Relaxed structures: P63mc ZnO(0001)A on P63/mmc WSe2(0001)

4 cells of ZnO(0001)A on 4 of WSe2(0001), with [1-210] along [11-20]; the film is strained by +2.1% and +2.1% in the plane and −2.2% along its normal. The learned potential PET-MAD placed the film on the substrate, for up to three pairs of terminations. DFT then relaxed up to 6 Å on each side of the interface, with the rest of the substrate held and the rest of the film rigid, and the same atoms of each slab alone.

The strained slab of P63mc ZnO(0001)A alone (36 O and 36 Zn atoms), relaxed in r2SCAN+rVV10:
72
Lattice="6.5986 0 0 -3.2993 5.7146 0 0 0 34.56" pbc="T T F"
Zn -0.403 1.852 6.573
Zn 2.945 1.851 6.573
Zn 1.274 4.752 6.573
O 1.272 2.818 6.768
O 4.571 2.754 6.795
O -0.321 5.707 6.794
O 2.869 5.707 6.794
Zn 4.571 2.867 8.739
Zn -0.424 5.646 8.737
Zn 2.967 5.646 8.737
Zn 1.272 2.816 8.869
O -0.378 1.863 9.339
O 2.921 1.862 9.339
O 1.272 4.72 9.339
O -2.027 4.719 9.383
Zn -0.378 1.859 11.33
Zn 2.921 1.859 11.33
Zn -2.028 4.716 11.33
Zn 1.271 4.716 11.33
O 1.271 2.812 11.884
O 4.57 2.812 11.884
O -0.379 5.669 11.884
O 2.921 5.669 11.884
Zn 1.272 2.812 13.874
Zn 4.571 2.812 13.874
Zn -0.378 5.669 13.874
Zn 2.921 5.669 13.874
O -0.378 1.859 14.428
O 2.921 1.859 14.428
O -2.028 4.716 14.428
O 1.271 4.716 14.428
Zn -0.378 1.859 16.419
Zn 2.921 1.859 16.419
Zn -2.028 4.716 16.419
Zn 1.271 4.716 16.419
O 1.271 2.812 16.972
O 4.57 2.812 16.972
O -0.379 5.669 16.972
O 2.921 5.669 16.972
Zn 1.272 2.812 18.963
Zn 4.571 2.812 18.963
Zn -0.378 5.669 18.963
Zn 2.921 5.669 18.963
O -0.378 1.859 19.517
O 2.921 1.859 19.517
O -2.028 4.716 19.517
O 1.271 4.716 19.517
Zn -0.378 1.859 21.507
Zn 2.921 1.859 21.507
Zn -2.028 4.716 21.507
Zn 1.271 4.716 21.507
O 1.271 2.812 22.061
O 4.57 2.812 22.061
O -0.379 5.669 22.061
O 2.921 5.669 22.061
Zn 1.272 2.812 24.009
Zn 4.57 2.848 24.051
Zn -0.408 5.65 24.052
Zn 2.952 5.65 24.052
O -0.382 1.859 24.544
O 2.921 1.858 24.543
O 1.272 4.718 24.543
O -2.029 4.717 24.782
Zn -0.262 1.931 26.495
Zn 2.797 1.931 26.495
Zn 1.269 4.581 26.496
Zn -2.029 4.72 26.834
O 1.268 2.814 27.123
O 3.02 0.017 27.214
O 6.118 0.015 27.212
O 4.566 2.699 27.217
Zn 4.567 0.911 28.008

The interface (36 O, 32 Se, 16 W and 36 Zn atoms), relaxed in r2SCAN+rVV10:
120
Lattice="6.5986 0 0 -3.2993 5.7146 0 0 0 60.48" pbc="T T F"
Se 1.656 0.946 6.74
Se 4.955 0.946 6.74
Se 0.006 3.803 6.74
Se 3.306 3.803 6.74
W 0.004 1.898 8.404
W 3.303 1.898 8.404
W -1.646 4.755 8.404
W 1.653 4.755 8.404
Se 1.653 0.945 10.064
Se 4.953 0.945 10.064
Se 0.004 3.803 10.064
Se 3.303 3.803 10.064
Se 0 1.905 13.38
Se 3.299 1.905 13.38
Se -1.65 4.762 13.38
Se 1.65 4.762 13.38
W 1.65 0.952 15.047
W 4.949 0.952 15.047
W 0 3.81 15.047
W 3.299 3.81 15.047
Se 0 1.905 16.713
Se 3.299 1.905 16.713
Se -1.65 4.762 16.713
Se 1.65 4.762 16.713
Se 1.65 0.952 19.922
Se 4.949 0.952 19.922
Se 0 3.81 19.922
Se 3.299 3.81 19.922
W 0 1.905 21.588
W 3.299 1.905 21.588
W -1.65 4.762 21.588
W 1.65 4.762 21.588
Se 1.65 0.952 23.255
Se 4.949 0.952 23.255
Se 0 3.81 23.255
Se 3.299 3.81 23.255
Se 3.32 0.011 26.474
Se 6.591 0.011 26.474
Se 4.955 2.844 26.474
Se 1.656 2.86 26.5
W -1.643 4.765 28.104
W 0.002 1.905 28.155
W 3.31 1.905 28.155
W 1.657 4.77 28.155
Se -1.643 2.884 29.797
Se 1.656 2.86 29.829
Se -3.271 5.705 29.797
Se -0.014 5.705 29.797
O 4.963 0.949 31.796
Zn 3.459 0.08 32.804
Zn 6.469 0.079 32.805
Zn 4.964 2.687 32.804
O -1.634 4.758 33.185
Zn 1.664 2.853 33.291
O 0.061 1.927 33.582
O 3.268 1.928 33.583
O 1.665 4.705 33.582
Zn -1.634 4.757 35.247
Zn -0.002 1.889 35.54
Zn 3.333 1.889 35.541
Zn 1.665 4.778 35.54
O -1.634 2.897 36.018
O -3.245 5.687 36.018
O -0.023 5.687 36.018
O 1.665 2.852 36.053
Zn -1.634 2.852 38.007
Zn 1.666 2.852 38.007
Zn -3.283 5.709 38.007
Zn 0.016 5.709 38.007
O 0.016 1.899 38.561
O 3.315 1.899 38.561
O -1.634 4.757 38.561
O 1.666 4.757 38.561
Zn 0.016 1.899 40.551
Zn 3.315 1.899 40.551
Zn -1.633 4.756 40.551
Zn 1.666 4.756 40.551
O -1.634 2.852 41.105
O 1.666 2.852 41.105
O -3.283 5.709 41.105
O 0.016 5.709 41.105
Zn -1.634 2.852 43.095
Zn 1.666 2.852 43.095
Zn -3.283 5.709 43.095
Zn 0.016 5.709 43.095
O 0.016 1.899 43.649
O 3.315 1.899 43.649
O -1.634 4.757 43.649
O 1.666 4.757 43.649
Zn 0.016 1.899 45.64
Zn 3.315 1.899 45.64
Zn -1.633 4.756 45.64
Zn 1.666 4.756 45.64
O -1.634 2.852 46.193
O 1.666 2.852 46.193
O -3.283 5.709 46.193
O 0.016 5.709 46.193
Zn -1.634 2.852 48.184
Zn 1.666 2.852 48.184
Zn -3.283 5.709 48.184
Zn 0.016 5.709 48.184
O 0.016 1.899 48.737
O 3.315 1.899 48.737
O -1.634 4.757 48.737
O 1.666 4.757 48.737
Zn 0.015 1.898 50.715
Zn 3.316 1.873 50.715
Zn -1.612 4.77 50.717
Zn 1.644 4.77 50.716
O 0.016 0.008 51.299
O -1.622 2.847 51.297
O 1.654 2.846 51.292
O 0.016 5.71 51.256
Zn 1.93 3.008 53.231
Zn 4.698 3.007 53.234
Zn 3.314 5.407 53.24
Zn 0.015 5.712 53.309
O 3.313 1.868 53.758
O -1.605 4.777 53.759
O 1.634 4.777 53.753

The strained slab of P63mc ZnO(0001)A alone (36 O and 36 Zn atoms), relaxed in r2SCAN+rVV10:
72
Lattice="6.5986 0 0 -3.2993 5.7146 0 0 0 35.84" pbc="T T F"
O 4.967 0.949 6.907
Zn 3.487 0.093 7.93
Zn 6.447 0.093 7.93
Zn 4.967 2.659 7.93
O -1.632 4.758 8.31
Zn 1.668 2.852 8.56
O 0.056 1.922 8.752
O 3.28 1.922 8.752
O 1.668 4.713 8.752
Zn -1.632 4.756 10.376
Zn -0.012 1.881 10.712
Zn 3.347 1.881 10.712
Zn 1.667 4.79 10.712
O -1.632 2.903 11.182
O 1.667 2.851 11.208
O -3.237 5.682 11.182
O -0.027 5.682 11.182
Zn -1.632 2.848 13.17
Zn 1.667 2.848 13.17
Zn -3.282 5.705 13.17
Zn 0.017 5.705 13.17
O 0.017 1.896 13.723
O 3.317 1.896 13.723
O -1.632 4.753 13.723
O 1.667 4.753 13.723
Zn 0.017 1.896 15.714
Zn 3.317 1.896 15.714
Zn -1.632 4.753 15.714
Zn 1.667 4.753 15.714
O -1.632 2.848 16.268
O 1.667 2.848 16.268
O -3.282 5.706 16.268
O 0.017 5.706 16.268
Zn -1.632 2.848 18.258
Zn 1.667 2.848 18.258
Zn -3.282 5.705 18.258
Zn 0.017 5.705 18.258
O 0.017 1.896 18.812
O 3.317 1.896 18.812
O -1.632 4.753 18.812
O 1.667 4.753 18.812
Zn 0.017 1.896 20.802
Zn 3.317 1.896 20.802
Zn -1.632 4.753 20.802
Zn 1.667 4.753 20.802
O -1.632 2.848 21.356
O 1.667 2.848 21.356
O -3.282 5.706 21.356
O 0.017 5.706 21.356
Zn -1.632 2.848 23.347
Zn 1.667 2.848 23.347
Zn -3.282 5.705 23.347
Zn 0.017 5.705 23.347
O 0.017 1.896 23.9
O 3.317 1.896 23.9
O -1.632 4.753 23.9
O 1.667 4.753 23.9
Zn 0.016 1.894 25.878
Zn 3.317 1.87 25.878
Zn -1.61 4.766 25.88
Zn 1.645 4.766 25.879
O 0.018 5.707 26.419
O 0.017 0.004 26.461
O -1.621 2.844 26.459
O 1.655 2.843 26.455
Zn 1.931 3.004 28.394
Zn 4.699 3.004 28.397
Zn 3.315 5.403 28.402
Zn 0.016 5.709 28.472
O 3.315 1.864 28.921
O -1.603 4.773 28.922
O 1.636 4.774 28.916
